Relaxed structures from a DFT study of these cases:
- H2O adsorbed on a full inhibitor layer of trimethoxy(propyl)silane (bound by Si(nPr)(OMe)3 + H* → SiC5H13O2* + CH4O; 2.0 per nm²) on amorphous TiO2 with 4.1 OH per nm²
- the reaction C5H13O3Si* + H2O → C5H14O3Si + OH* at a full inhibitor layer of trimethoxy(propyl)silane (bound by Si(nPr)(OMe)3 + H* → SiC5H13O2* + CH4O; 2.0 per nm²) on amorphous TiO2 with 4.1 OH per nm²
- the reaction C5H13O2Si* + H2O → C5H14O3Si + H* at a full inhibitor layer of trimethoxy(propyl)silane (bound by Si(nPr)(OMe)3 + H* → SiC5H13O2* + CH4O; 2.0 per nm²) on amorphous TiO2 with 4.1 OH per nm²

They can include metastable forms and reference structures, such as a clean host or a free molecule. Learned potentials proposed many of the starting structures, and made any amorphous part.

A slab (C15H44O82Si3Ti36), relaxed in r2SCAN+rVV10 with the first 47 atoms held:
180
Lattice="13 0 0 -6.5 11.2583 0 0 0 32.5" pbc="T T F"
O 7.145 3.862 6
O -3.152 5.491 6.403
O 4.19 3.112 6.476
O 3.922 0.177 6.751
Ti 8.773 4.061 6.781
O -2.293 8.465 6.923
O 9.6 2.466 7.042
Ti 5.65 3.967 7.07
Ti -2.344 6.75 7.476
Ti 3.905 1.723 7.724
O 5.365 5.664 7.66
Ti -2.189 10.043 7.885
O -0.652 6.258 7.987
Ti 9.406 1.253 8.396
O 8.118 4.448 8.43
O 4.618 8.38 8.356
O 4.009 11.092 8.418
O 5.609 2.754 8.466
O 7.615 0.843 8.588
O 2.293 1.978 8.579
O -0.467 9.516 8.633
O -3.709 9.711 8.83
Ti 5.281 6.845 9.042
O 4.681 0.531 9.054
O -3.212 6.684 9.059
O 7.301 7.459 9.077
O 1.489 4.777 9.332
O 6.505 10.214 9.358
Ti 4.756 9.804 9.48
Ti 6.247 1.338 9.596
Ti 8.244 5.801 9.605
Ti 0.101 5.889 9.558
Ti -5.105 9.102 9.731
O 9.809 2.031 9.945
O 3.756 6.204 9.909
Ti 1.299 1.832 10.098
Ti 0.307 9.35 10.187
O 2.165 9.78 10.227
O -0.526 1.768 10.281
O 6.402 5.481 10.282
O 0.693 7.411 10.531
Ti 2.87 4.807 10.566
O -1.097 5.112 10.661
O 4.293 3.589 10.766
O 5.373 8.192 10.752
O -0.17 11.157 10.923
O 1.778 0.325 10.963
O 6.777 2.575 11.062
Ti 10.987 1.418 11.202
O 8.89 5.04 11.157
O 1.816 3.073 11.348
O -1.389 8.987 11.289
O 4.4 10.705 11.308
Ti 5.808 4.257 11.444
O -4.373 8.729 11.402
Ti -2.461 4.952 11.829
Ti 2.65 10.127 11.963
O 8.766 0.717 12.134
O 10.688 3.061 12.128
O 1.986 5.522 12.096
Ti 1.513 7.296 12.273
Ti -2.852 8.563 12.328
O 4.708 5.595 12.412
Ti 5.067 7.509 12.361
O 3.127 8.138 12.356
O 0.925 9.341 12.401
O -2.453 6.759 12.528
Ti 2.102 0.027 12.725
Ti 7.435 1.818 12.661
Ti -0.76 10.375 12.652
O -2.725 10.566 12.786
O 6.819 7.024 12.958
O 11.883 1.195 13.083
Ti 1.853 3.333 13.212
O 6.335 3.854 13.309
O -5.739 10.259 13.372
O 6.252 0.718 13.473
O 2.027 1.581 13.613
O 5.346 8.868 13.631
O 0.393 6.843 13.736
O -2.219 4.753 13.776
H 0.161 5.902 13.817
Ti -1.462 2.997 13.855
O 0.251 3.716 13.931
Ti 5.318 10.773 13.897
Ti 7.294 8.361 14.032
O -1.106 9.127 14.015
O 8.392 2.569 14.093
O -3.798 8.171 14.055
O 3.462 10.564 14.074
O 3.255 3.91 14.225
Ti 4.75 4.893 14.216
Ti -2.953 6.428 14.422
O 4.201 6.546 14.799
H 7.099 0.336 14.983
Ti 7.484 4.116 15.026
O 8.521 5.569 15.002
O 1.473 8.834 15.102
Ti -0.29 8.151 15.316
O 10.795 2.466 15.38
O 7.836 0.317 15.623
O -1.69 6.858 15.57
O 5.874 11.128 15.581
O 5.878 4.622 15.674
O 6.761 7.912 15.703
Ti 2.641 9.986 15.737
Ti 9.076 1.837 15.753
H 0.697 2.434 15.899
O -4.631 10.546 15.889
H -2.574 10.675 15.903
H 1.824 6.594 15.973
Ti 5.031 7.508 16.125
O 4.052 8.986 16.339
O 0.977 6.675 16.435
O 8.153 3.141 16.51
C -3.38 10.272 16.518
Si 0.649 0.112 16.598
H 0.645 5.782 16.598
H -3.247 9.192 16.595
H 10.875 0.375 16.721
O 9.907 0.405 16.792
C 0.903 1.927 16.845
O -0.599 9.127 16.836
H -0.489 4.373 17.011
H 1.958 2.129 17.059
H 6.041 0.727 17.448
H 3.557 3.914 17.432
H -3.324 10.71 17.52
H 7.868 6.548 17.599
O 4.935 6.644 17.702
O 1.787 9.651 17.768
H -1.012 2.133 17.85
C -0.027 4.026 17.945
H 9.553 4.706 17.885
C 0.012 2.505 17.955
H 0.984 4.436 18.043
H 7.384 8.828 17.951
H 4.979 3.076 18.075
Si 0.14 9.766 18.122
O -6.186 10.827 18.092
H -2.758 6.296 18.223
H 7.058 4.295 18.319
C 6.151 0.265 18.435
C 4.031 3.55 18.351
H 5.731 9.12 18.537
C 9.51 5.56 18.565
C 8.107 6.155 18.593
C 6.76 9.486 18.557
H -0.58 7.005 18.711
H 3.26 8.559 18.738
H 3.384 2.801 18.811
H -0.629 4.426 18.763
H 3.446 10.332 18.801
H 5.155 0.275 18.894
H 8.148 0.959 18.911
H 0.364 2.145 18.924
C 2.738 9.508 18.852
C 7.029 5.147 19.007
Si 5.298 5.811 19.051
H 6.902 2.151 19.165
C 7.128 1.088 19.289
O 4.214 4.604 19.28
H 8.091 7.012 19.274
H 1.031 7.171 19.444
C -0.017 7.475 19.52
O -0.145 8.893 19.468
H 9.81 5.214 19.559
H 7.111 9.466 19.589
H 2.212 9.526 19.806
H 7.263 4.731 19.998
O 5.06 6.875 20.271
H -0.42 7.138 20.475
C 7.068 0.738 20.77
H 0.762 10.937 20.946
H 6.076 0.953 21.175
H 7.796 1.316 21.342
C 5.103 6.499 21.638
H 4.34 5.748 21.864
H 6.085 6.101 21.913
H 4.912 7.389 22.239

A slab (C15H44O82Si3Ti36), relaxed in r2SCAN+rVV10 with the first 47 atoms held:
180
Lattice="13 0 0 -6.5 11.2583 0 0 0 32.5" pbc="T T F"
O 7.145 3.862 6
O -3.152 5.491 6.403
O 4.19 3.112 6.476
O 3.922 0.177 6.751
Ti 8.773 4.061 6.781
O -2.293 8.465 6.923
O 9.6 2.466 7.042
Ti 5.65 3.967 7.07
Ti -2.344 6.75 7.476
Ti 3.905 1.723 7.724
O 5.365 5.664 7.66
Ti -2.189 10.043 7.885
O -0.652 6.258 7.987
Ti 9.406 1.253 8.396
O 8.118 4.448 8.43
O 4.618 8.38 8.356
O 4.009 11.092 8.418
O 5.609 2.754 8.466
O 7.615 0.843 8.588
O 2.293 1.978 8.579
O -0.467 9.516 8.633
O -3.709 9.711 8.83
Ti 5.281 6.845 9.042
O 4.681 0.531 9.054
O -3.212 6.684 9.059
O 7.301 7.459 9.077
O 1.489 4.777 9.332
O 6.505 10.214 9.358
Ti 4.756 9.804 9.48
Ti 6.247 1.338 9.596
Ti 8.244 5.801 9.605
Ti 0.101 5.889 9.558
Ti -5.105 9.102 9.731
O 9.809 2.031 9.945
O 3.756 6.204 9.909
Ti 1.299 1.832 10.098
Ti 0.307 9.35 10.187
O 2.165 9.78 10.227
O -0.526 1.768 10.281
O 6.402 5.481 10.282
O 0.693 7.411 10.531
Ti 2.87 4.807 10.566
O -1.097 5.112 10.661
O 4.293 3.589 10.766
O 5.373 8.192 10.752
O -0.17 11.157 10.923
O 1.778 0.325 10.963
O 6.777 2.574 11.062
Ti 10.987 1.417 11.203
O 8.89 5.038 11.155
O 1.815 3.076 11.341
O -1.389 8.988 11.291
O 4.398 10.703 11.307
Ti 5.81 4.257 11.444
O -4.369 8.74 11.402
Ti -2.462 4.952 11.829
Ti 2.65 10.126 11.963
O 8.767 0.715 12.138
O 10.691 3.061 12.128
O 1.985 5.526 12.093
Ti 1.51 7.296 12.282
Ti -2.852 8.565 12.333
O 4.724 5.603 12.422
Ti 5.073 7.514 12.364
O 3.126 8.136 12.361
O 0.925 9.343 12.407
O -2.459 6.759 12.529
Ti 2.096 0.018 12.723
Ti 7.438 1.822 12.665
Ti -0.761 10.381 12.65
O -2.725 10.571 12.787
O 6.824 7.036 12.966
O 11.877 1.193 13.086
Ti 1.848 3.321 13.197
O 6.358 3.856 13.304
O -5.744 10.255 13.382
O 6.256 0.721 13.474
O 2.001 1.571 13.61
O 5.342 8.869 13.639
O -2.234 4.749 13.779
H 0.158 5.904 13.82
O 0.398 6.844 13.754
Ti -1.463 2.999 13.857
O 0.248 3.729 13.92
Ti 5.316 10.775 13.91
O -1.113 9.13 14.012
O 8.397 2.553 14.107
O 3.292 3.873 14.148
O -3.809 8.173 14.055
Ti 7.282 8.363 14.057
O 3.46 10.554 14.091
Ti 4.769 4.879 14.218
Ti -2.973 6.426 14.42
O 4.218 6.511 14.849
H 7.11 0.327 14.991
Ti 7.493 4.096 15.04
O 8.505 5.569 15.013
O 1.466 8.806 15.141
Ti -0.311 8.163 15.325
O 10.805 2.455 15.383
O 7.844 0.303 15.634
O -1.716 6.87 15.565
O 5.881 11.141 15.588
O 5.878 4.56 15.684
O 6.746 7.897 15.727
Ti 9.091 1.822 15.765
H 0.686 2.474 15.829
Ti 2.644 9.967 15.75
O -4.643 10.509 15.911
H -2.584 10.6 15.98
H 3.1 2.034 16.214
H 1.722 6.564 16.192
Ti 5.032 7.477 16.178
H 2.168 4.362 16.332
O 4.043 8.956 16.363
O 8.179 3.13 16.525
O 0.819 6.652 16.526
C -3.411 10.175 16.549
Si 0.671 0.157 16.582
H 0.445 5.763 16.558
H -3.301 9.09 16.561
C 1.007 1.967 16.74
O 9.913 0.384 16.806
H 10.882 0.362 16.752
O -0.622 9.157 16.837
C 2.458 2.362 17.037
C 2.589 3.869 17.211
H 3.626 4.198 17.295
H 6.053 0.786 17.434
H 0.349 2.334 17.537
H 7.977 6.623 17.559
H -3.372 10.547 17.578
H 9.616 4.731 17.815
O 4.958 6.622 17.772
O 1.766 9.639 17.781
H 2.817 1.852 17.938
H 7.279 8.921 18.046
H 2.055 4.218 18.1
H -2.63 6.309 18.054
Si 0.119 9.804 18.118
O -6.168 10.959 18.104
C 6.182 0.322 18.416
H 7.126 4.421 18.38
C 9.64 5.609 18.464
C 8.26 6.25 18.549
H 5.616 9.336 18.519
C 6.662 9.636 18.595
H 8.226 0.911 18.839
H 3.247 8.562 18.751
H 3.405 10.335 18.838
H 5.205 0.366 18.913
H 4.915 3.157 18.867
H -0.623 7.043 18.851
C 2.708 9.499 18.872
H 7.061 2.178 19.087
C 7.178 5.286 19.053
C 7.223 1.108 19.233
Si 5.487 6.035 19.194
H 8.306 7.127 19.205
H -3.014 5.288 19.451
H 0.998 7.267 19.541
O -0.194 8.977 19.486
C -0.051 7.567 19.619
H 6.946 9.621 19.647
C 4.609 3.551 19.841
O 4.426 4.955 19.816
H 2.173 9.499 19.821
H 7.466 4.879 20.033
H 3.659 3.088 20.117
O 5.456 7.336 20.192
H 5.364 3.268 20.581
H -0.43 7.284 20.601
C 7.179 0.791 20.722
H 0.844 10.988 20.917
H 6.2 1.038 21.142
H 7.933 1.359 21.27
C 5.777 7.217 21.567
H 6.825 6.931 21.708
H 5.619 8.188 22.038
H 5.139 6.478 22.06

A slab (C15H42O81Si3Ti36), relaxed in r2SCAN+rVV10 with the first 47 atoms held:
177
Lattice="13 0 0 -6.5 11.2583 0 0 0 32.5" pbc="T T F"
O 7.145 3.862 6
O -3.152 5.491 6.403
O 4.19 3.112 6.476
O 3.922 0.177 6.751
Ti 8.773 4.061 6.781
O -2.293 8.465 6.923
O 9.6 2.466 7.042
Ti 5.65 3.967 7.07
Ti -2.344 6.75 7.476
Ti 3.905 1.723 7.724
O 5.365 5.664 7.66
Ti -2.189 10.043 7.885
O -0.652 6.258 7.987
Ti 9.406 1.253 8.396
O 8.118 4.448 8.43
O 4.618 8.38 8.356
O 4.009 11.092 8.418
O 5.609 2.754 8.466
O 7.615 0.843 8.588
O 2.293 1.978 8.579
O -0.467 9.516 8.633
O -3.709 9.711 8.83
Ti 5.281 6.845 9.042
O 4.681 0.531 9.054
O -3.212 6.684 9.059
O 7.301 7.459 9.077
O 1.489 4.777 9.332
O 6.505 10.214 9.358
Ti 4.756 9.804 9.48
Ti 6.247 1.338 9.596
Ti 8.244 5.801 9.605
Ti 0.101 5.889 9.558
Ti -5.105 9.102 9.731
O 9.809 2.031 9.945
O 3.756 6.204 9.909
Ti 1.299 1.832 10.098
Ti 0.307 9.35 10.187
O 2.165 9.78 10.227
O -0.526 1.768 10.281
O 6.402 5.481 10.282
O 0.693 7.411 10.531
Ti 2.87 4.807 10.566
O -1.097 5.112 10.661
O 4.293 3.589 10.766
O 5.373 8.192 10.752
O -0.17 11.157 10.923
O 1.778 0.325 10.963
O 6.78 2.57 11.056
Ti 10.988 1.416 11.202
O 8.891 5.045 11.158
O 1.819 3.077 11.337
O -1.388 8.988 11.289
O 4.39 10.705 11.303
Ti 5.812 4.256 11.441
O -4.365 8.723 11.401
Ti -2.462 4.954 11.831
Ti 2.645 10.134 11.97
O 8.755 0.718 12.143
O 10.687 3.061 12.124
O 1.976 5.525 12.095
Ti 1.509 7.294 12.293
Ti -2.85 8.567 12.334
O 4.725 5.588 12.405
Ti 5.076 7.503 12.366
O 3.118 8.127 12.359
O 0.915 9.353 12.419
O -2.44 6.762 12.539
Ti -0.773 10.428 12.611
Ti 2.095 0.048 12.73
Ti 7.44 1.847 12.674
O -2.724 10.593 12.757
O 6.829 7.029 12.958
O 11.868 1.189 13.083
Ti 1.843 3.355 13.194
O 6.379 3.853 13.297
O -5.729 10.269 13.385
O 6.245 0.745 13.465
O 2 1.601 13.61
O 5.359 8.88 13.611
O -2.265 4.739 13.781
O 0.432 6.833 13.812
Ti -1.473 2.995 13.855
O 0.225 3.741 13.883
H 0.172 5.898 13.884
Ti 5.313 10.775 13.913
Ti 7.294 8.37 14.032
O -1.15 9.18 14.007
O 8.404 2.553 14.119
O -3.794 8.172 14.059
O 3.452 10.533 14.084
O 3.285 3.908 14.151
Ti 4.788 4.874 14.213
Ti -2.958 6.421 14.43
O 4.319 6.542 14.786
H 7.108 0.315 14.989
O 8.518 5.577 15.04
Ti 7.513 4.094 15.058
Ti -0.337 8.199 15.237
O 1.472 8.734 15.189
O 10.799 2.435 15.38
O -1.646 6.848 15.535
O 7.844 0.278 15.627
O 5.892 11.151 15.581
O 5.887 4.532 15.684
O 6.775 7.937 15.712
Ti 9.094 1.803 15.774
H 0.573 2.547 15.824
Ti 2.646 9.934 15.755
O -4.599 10.629 15.899
H -2.547 10.766 16.062
H 3.003 2.245 16.187
Ti 5.065 7.49 16.163
O 4.076 8.971 16.347
H 1.907 4.552 16.399
O 8.192 3.119 16.536
H -3.251 9.208 16.525
Si 0.676 0.227 16.57
C -3.387 10.289 16.57
C 0.924 2.05 16.729
H 10.881 0.334 16.754
O 9.912 0.359 16.804
O -0.587 9.055 16.848
C 2.352 2.526 17.021
C 2.403 4.037 17.227
H 3.426 4.413 17.284
H 6.018 0.653 17.483
H 0.249 2.384 17.527
H 8.023 6.67 17.569
H -3.401 10.603 17.618
H 9.687 4.803 17.797
O 5.022 6.632 17.751
O 1.8 9.601 17.781
H 2.747 2.019 17.908
H 7.351 8.976 18.002
H -2.574 6.38 18.086
Si 0.15 9.694 18.134
O -6.14 11.004 18.09
H 1.893 4.324 18.15
H 7.195 4.447 18.381
C 6.166 0.192 18.466
C 9.695 5.665 18.468
H 5.683 9.348 18.49
C 8.309 6.291 18.556
H -0.311 6.903 18.582
C 6.722 9.671 18.563
H 4.887 3.235 18.713
H 3.318 8.566 18.742
H 3.421 10.343 18.835
H 8.199 0.828 18.875
C 2.751 9.487 18.868
H 5.192 0.214 18.967
H 7.008 2.072 19.118
C 7.234 5.314 19.052
Si 5.538 6.052 19.183
H 8.345 7.163 19.219
C 7.194 1.006 19.271
H -2.967 5.32 19.45
H 1.202 7.164 19.487
C 0.13 7.379 19.463
O -0.109 8.786 19.463
H 7.012 9.648 19.614
C 4.612 3.565 19.72
O 4.477 4.973 19.802
H 2.219 9.465 19.819
H 3.652 3.116 19.978
H 7.519 4.912 20.035
O 5.491 7.355 20.176
H 5.368 3.206 20.424
H -0.335 6.96 20.355
C 7.158 0.695 20.762
H 0.83 10.893 20.959
H 6.18 0.939 21.184
H 7.911 1.268 21.306
C 5.836 7.252 21.548
H 6.896 7.006 21.672
H 5.648 8.217 22.019
H 5.234 6.49 22.052

A slab (C15H42O81Si3Ti36), relaxed in r2SCAN+rVV10 with the first 47 atoms held:
177
Lattice="13 0 0 -6.5 11.2583 0 0 0 32.5" pbc="T T F"
O 7.145 3.862 6
O -3.152 5.491 6.403
O 4.19 3.112 6.476
O 3.922 0.177 6.751
Ti 8.773 4.061 6.781
O -2.293 8.465 6.923
O 9.6 2.466 7.042
Ti 5.65 3.967 7.07
Ti -2.344 6.75 7.476
Ti 3.905 1.723 7.724
O 5.365 5.664 7.66
Ti -2.189 10.043 7.885
O -0.652 6.258 7.987
Ti 9.406 1.253 8.396
O 8.118 4.448 8.43
O 4.618 8.38 8.356
O 4.009 11.092 8.418
O 5.609 2.754 8.466
O 7.615 0.843 8.588
O 2.293 1.978 8.579
O -0.467 9.516 8.633
O -3.709 9.711 8.83
Ti 5.281 6.845 9.042
O 4.681 0.531 9.054
O -3.212 6.684 9.059
O 7.301 7.459 9.077
O 1.489 4.777 9.332
O 6.505 10.214 9.358
Ti 4.756 9.804 9.48
Ti 6.247 1.338 9.596
Ti 8.244 5.801 9.605
Ti 0.101 5.889 9.558
Ti -5.105 9.102 9.731
O 9.809 2.031 9.945
O 3.756 6.204 9.909
Ti 1.299 1.832 10.098
Ti 0.307 9.35 10.187
O 2.165 9.78 10.227
O -0.526 1.768 10.281
O 6.402 5.481 10.282
O 0.693 7.411 10.531
Ti 2.87 4.807 10.566
O -1.097 5.112 10.661
O 4.293 3.589 10.766
O 5.373 8.192 10.752
O -0.17 11.157 10.923
O 1.778 0.325 10.963
O 6.783 2.571 11.054
Ti 10.988 1.417 11.202
O 8.892 5.046 11.159
O 1.818 3.076 11.343
O -1.387 8.987 11.287
O 4.391 10.706 11.304
Ti 5.812 4.256 11.439
O -4.368 8.727 11.404
Ti -2.459 4.952 11.831
Ti 2.647 10.131 11.969
O 8.757 0.717 12.139
O 10.688 3.061 12.126
O 1.977 5.523 12.099
Ti 1.51 7.293 12.293
Ti -2.849 8.567 12.331
O 4.72 5.586 12.395
Ti 5.078 7.504 12.37
O 3.117 8.129 12.356
O 0.915 9.353 12.419
O -2.438 6.763 12.536
Ti -0.772 10.426 12.611
Ti 2.1 0.046 12.726
Ti 7.442 1.843 12.666
O -2.721 10.589 12.756
O 6.83 7.034 12.957
O 11.869 1.189 13.083
Ti 1.855 3.354 13.208
O 6.363 3.853 13.298
O -5.729 10.276 13.391
O 6.243 0.745 13.462
O 2.036 1.598 13.607
O 5.36 8.884 13.615
O -2.235 4.746 13.779
O 0.432 6.838 13.813
Ti -1.467 2.991 13.857
O 0.239 3.713 13.906
H 0.173 5.904 13.89
Ti 5.308 10.775 13.913
Ti 7.303 8.376 14.033
O -1.148 9.178 14.006
O 8.404 2.565 14.102
O -3.787 8.172 14.058
O 3.447 10.536 14.081
O 3.266 3.928 14.204
Ti 4.776 4.888 14.206
Ti -2.944 6.424 14.428
O 4.306 6.571 14.739
H 7.099 0.324 14.973
Ti 7.505 4.108 15.04
O 8.532 5.574 15.024
Ti -0.337 8.206 15.243
O 1.471 8.736 15.198
O 10.793 2.443 15.379
O -1.641 6.852 15.545
O 7.836 0.289 15.612
O 5.874 11.149 15.586
O 5.89 4.585 15.671
O 6.774 7.928 15.702
Ti 9.081 1.812 15.761
H 0.854 2.41 15.808
Ti 2.637 9.947 15.756
O -4.655 10.505 15.932
H -2.598 10.621 15.98
Ti 5.05 7.509 16.125
O 4.071 8.993 16.349
O 8.167 3.124 16.518
Si 0.649 0.138 16.607
C -3.417 10.224 16.581
H -3.294 9.143 16.663
H 10.865 0.348 16.759
O 9.896 0.377 16.802
C 0.996 1.942 16.785
H -0.093 4.532 16.767
O -0.598 9.084 16.839
H 2.058 2.084 17.017
H 6.012 0.693 17.447
H 3.62 3.925 17.485
H 7.937 6.615 17.581
H -3.374 10.662 17.584
H -0.926 2.368 17.69
C 0.228 4.17 17.748
O 4.986 6.635 17.694
C 0.122 2.653 17.828
H 9.646 4.791 17.818
O 1.779 9.639 17.782
H 1.256 4.506 17.911
H 7.305 8.883 17.99
H 5.054 3.079 18.093
Si 0.127 9.74 18.124
O -6.227 10.896 18.107
H -2.674 6.377 18.192
H 7.16 4.338 18.292
C 6.122 0.234 18.435
C 4.115 3.557 18.39
H -0.408 4.645 18.499
C 9.599 5.629 18.517
H -0.353 6.984 18.54
C 8.191 6.212 18.567
H 5.654 9.212 18.561
C 6.689 9.559 18.585
H 0.398 2.305 18.827
H 3.287 8.602 18.756
H 3.397 10.381 18.841
H 5.125 0.239 18.891
H 8.113 0.942 18.916
H 3.475 2.813 18.867
C 2.723 9.526 18.875
C 7.128 5.188 18.983
Si 5.388 5.827 19.05
H 6.86 2.127 19.163
C 7.091 1.066 19.29
O 4.328 4.611 19.316
H 8.174 7.061 19.26
H 9.907 5.26 19.5
H 1.113 7.184 19.533
C 0.05 7.433 19.452
O -0.146 8.845 19.46
H 7.033 9.542 19.62
H 2.186 9.51 19.823
H 7.375 4.771 19.969
O 5.167 6.908 20.258
H -0.477 7.013 20.309
C 7.028 0.719 20.772
H 0.73 10.919 20.951
H 6.033 0.926 21.173
H 7.749 1.304 21.346
C 5.309 6.558 21.626
H 6.321 6.197 21.842
H 4.59 5.785 21.91
H 5.126 7.45 22.225

A slab (C10H30O79Si2Ti36), relaxed in r2SCAN+rVV10 with the first 47 atoms held:
157
Lattice="13 0 0 -6.5 11.2583 0 0 0 32.5" pbc="T T F"
O 7.145 3.862 6
O -3.152 5.491 6.403
O 4.19 3.112 6.476
O 3.922 0.177 6.751
Ti 8.773 4.061 6.781
O -2.293 8.465 6.923
O 9.6 2.466 7.042
Ti 5.65 3.967 7.07
Ti -2.344 6.75 7.476
Ti 3.905 1.723 7.724
O 5.365 5.664 7.66
Ti -2.189 10.043 7.885
O -0.652 6.258 7.987
Ti 9.406 1.253 8.396
O 8.118 4.448 8.43
O 4.618 8.38 8.356
O 4.009 11.092 8.418
O 5.609 2.754 8.466
O 7.615 0.843 8.588
O 2.293 1.978 8.579
O -0.467 9.516 8.633
O -3.709 9.711 8.83
Ti 5.281 6.845 9.042
O 4.681 0.531 9.054
O -3.212 6.684 9.059
O 7.301 7.459 9.077
O 1.489 4.777 9.332
O 6.505 10.214 9.358
Ti 4.756 9.804 9.48
Ti 6.247 1.338 9.596
Ti 8.244 5.801 9.605
Ti 0.101 5.889 9.558
Ti -5.105 9.102 9.731
O 9.809 2.031 9.945
O 3.756 6.204 9.909
Ti 1.299 1.832 10.098
Ti 0.307 9.35 10.187
O 2.165 9.78 10.227
O -0.526 1.768 10.281
O 6.402 5.481 10.282
O 0.693 7.411 10.531
Ti 2.87 4.807 10.566
O -1.097 5.112 10.661
O 4.293 3.589 10.766
O 5.373 8.192 10.752
O -0.17 11.157 10.923
O 1.778 0.325 10.963
O 6.784 2.577 11.054
Ti 10.987 1.423 11.198
O 8.899 5.053 11.16
O 1.82 3.075 11.339
O -1.368 8.981 11.329
O 4.405 10.711 11.305
Ti 5.812 4.255 11.444
O -4.38 8.699 11.399
Ti -2.458 4.956 11.837
Ti 2.644 10.15 11.964
O 8.763 0.73 12.143
O 10.68 3.064 12.132
O 1.968 5.515 12.1
Ti 1.517 7.295 12.295
Ti -2.867 8.565 12.326
O 4.712 5.58 12.41
Ti 5.079 7.49 12.359
O 3.128 8.112 12.355
O 0.938 9.351 12.438
O -2.425 6.765 12.548
Ti -0.758 10.412 12.649
Ti 2.125 0.072 12.729
Ti 7.443 1.869 12.68
O -2.723 10.57 12.761
O 6.83 7 12.972
O 11.893 1.209 13.063
Ti 1.847 3.379 13.199
O 6.388 3.861 13.292
O 6.241 0.774 13.446
O -5.68 10.282 13.421
O 2.045 1.621 13.611
O 5.394 8.883 13.57
O -2.275 4.733 13.795
Ti 5.379 10.779 13.833
Ti -1.484 2.999 13.867
O 0.22 3.729 13.882
H 0.218 5.948 13.938
O 0.48 6.881 13.853
Ti 7.297 8.351 14.032
O 3.466 10.486 13.994
O 8.403 2.565 14.144
O -3.779 8.19 14.058
O -1.072 9.283 14.111
O 3.26 3.95 14.192
Ti 4.782 4.892 14.228
Ti -2.949 6.433 14.434
O 4.344 6.568 14.799
H 7.129 0.329 14.946
Ti 7.521 4.112 15.056
O 8.514 5.604 15.05
Ti -0.3 8.224 15.331
O 10.79 2.399 15.39
O 1.482 8.788 15.368
O -1.639 6.854 15.523
O 5.822 11.137 15.51
O 7.881 0.292 15.564
Ti 2.736 10.006 15.635
O 5.887 4.518 15.68
O 6.763 7.973 15.712
Ti 9.085 1.821 15.816
H 0.613 2.464 15.755
Ti 5.056 7.527 16.194
O -4.759 10.62 16.175
O 4.042 8.996 16.416
H -2.716 10.546 16.404
H 1.869 4.524 16.453
O 8.209 3.159 16.552
Si 0.452 0.233 16.663
C 0.696 2.058 16.763
H 2.85 2.216 16.782
O 9.771 0.293 16.897
C -3.619 10.252 16.94
O -0.657 8.896 16.988
H -3.617 9.164 17.063
H 10.679 0.234 17.226
H -0.16 2.465 17.315
C 2.002 2.57 17.379
C 2.021 4.095 17.447
H -1.389 8.552 17.508
H 8.211 7.005 17.588
H -2.997 5.264 17.74
O 5.131 6.622 17.738
H 2.962 4.479 17.843
H 5.157 3.32 17.872
H -3.618 10.721 17.929
H 1.217 4.459 18.092
H 6.885 9.023 18.086
O 6.36 11.047 18.114
H 7.588 4.663 18.219
H -2.359 6.833 18.212
H 2.133 2.157 18.385
C -3.077 6.057 18.488
C 8.496 6.586 18.559
C 6.325 9.741 18.69
H 5.293 9.404 18.781
C 7.508 5.482 18.942
C 5.152 3.309 18.967
Si 5.718 5.935 19.098
H 4.374 2.628 19.31
H 6.121 2.942 19.317
H 8.44 7.407 19.282
H -2.765 5.642 19.449
O 4.871 4.598 19.5
H 6.768 9.787 19.685
H 7.808 5.039 19.902
O 5.445 7.051 20.26
C 5.702 6.788 21.631
H 6.771 6.63 21.812
H 5.151 5.908 21.973
H 5.377 7.655 22.207

A molecule (C5H14O3Si), relaxed in r2SCAN+rVV10:
23
C5H14O3Si
O 0.441 -1.358 -1.473
Si 0.531 -0.384 -0.16
C -1.96 0.992 -1.898
C -1.328 1.731 -0.725
C 0.156 1.392 -0.529
H -3.001 1.291 -2.037
H -1.424 1.199 -2.827
H -1.94 -0.089 -1.746
H -1.434 2.81 -0.877
H -1.872 1.491 0.191
H 0.729 1.678 -1.42
H 0.565 1.991 0.293
C -0.657 -2.173 1.44
O -0.567 -0.839 0.961
H 0.292 -2.505 1.873
H -0.933 -2.859 0.635
H -1.425 -2.204 2.213
C 2.529 -0.041 1.605
O 2.063 -0.607 0.391
H 1.78 -0.121 2.4
H 3.425 -0.579 1.913
H 2.785 1.014 1.471
H 1.245 -1.83 -1.696
